Relaxed structures: In0.5Al0.1875Ga0.3125As/In0.5625Al0.4375P on InP(001)

Each layer is strained to the substrate's lattice, and an alloy is one quasirandom cell.

A superlattice of the two layers (Al15As24Ga6In27P24), relaxed in r2SCAN:
96
Lattice="8.3226 0 0 0 8.3226 0 0 0 33.9997" pbc="T T T"
Ga 4.201 4.198 0.685
In 8.285 4.195 0.722
In 4.198 8.291 0.739
In 8.279 8.284 0.679
As 2.196 4.166 2.096
As 2.061 0.006 2.213
As 6.124 4.274 2.217
As 6.256 8.219 2.337
In 2.122 2.125 3.721
In 6.209 2.121 3.724
In 2.119 6.209 3.72
Al 6.209 6.209 3.724
As 8.219 6.132 5.124
As 0.005 2.189 5.239
As 4.27 6.244 5.237
As 4.165 2.077 5.348
Ga 4.191 4.192 6.637
Ga 8.29 4.195 6.625
In 8.291 8.29 6.633
Ga 4.197 8.291 6.653
As 2.077 4.272 7.938
As 6.243 4.172 8.041
As 2.187 8.218 8.046
As 6.138 0.004 8.152
In 2.111 2.119 9.443
Ga 6.207 2.124 9.448
Al 2.114 6.209 9.438
Al 6.216 6.215 9.447
As 0.003 6.25 10.723
As 8.214 2.073 10.841
As 4.166 6.124 10.829
As 4.268 2.192 10.945
In 8.289 4.198 12.344
In 4.197 8.286 12.33
Ga 4.204 4.197 12.363
In 8.276 8.284 12.376
As 2.18 4.162 13.75
As 2.098 0.004 13.857
As 6.15 4.273 13.871
As 6.211 8.215 13.98
In 2.132 2.115 15.375
In 6.199 2.112 15.378
In 2.129 6.211 15.371
Al 6.2 6.213 15.378
As 8.219 6.231 16.751
As 0.006 2.075 16.873
As 4.274 6.143 16.895
As 4.164 2.171 17.015
Al 4.193 4.195 18.395
In 8.288 4.194 18.364
In 4.194 8.281 18.424
In 8.285 8.275 18.39
P 2.173 4.278 19.676
P 6.148 4.163 19.788
P 2.07 8.21 19.835
P 6.249 8.319 19.946
In 2.092 2.133 21.097
Al 6.228 2.13 21.104
Al 2.093 6.19 21.087
Al 6.228 6.191 21.096
P 4.161 6.136 22.34
P 8.32 6.121 22.317
P 8.209 2.188 22.431
P 4.274 2.179 22.454
Al 4.193 4.193 23.734
Al 8.289 4.191 23.728
In 4.195 8.284 23.743
In 8.281 8.282 23.74
P 2.078 4.162 24.922
P 6.243 4.278 25.039
P 2.085 0.003 25.133
P 6.228 8.217 25.252
In 2.097 2.144 26.496
In 6.228 2.143 26.501
In 2.095 6.183 26.491
Al 6.229 6.188 26.495
P 8.212 6.221 27.808
P 0.002 2.088 27.929
P 4.274 6.114 27.876
P 4.161 2.199 27.996
Al 4.194 4.193 29.307
In 8.286 4.194 29.33
In 4.194 8.283 29.272
In 8.281 8.278 29.322
P 2.187 4.277 30.613
P 6.131 4.164 30.728
P 2.101 8.21 30.715
P 6.211 0 30.83
In 2.121 2.114 32.005
Al 6.205 2.113 32.013
Al 2.117 6.21 31.996
Al 6.206 6.212 32.004
P 8.32 6.217 33.168
P 8.21 2.098 33.281
P 4.166 6.156 33.294
P 4.278 2.171 33.407
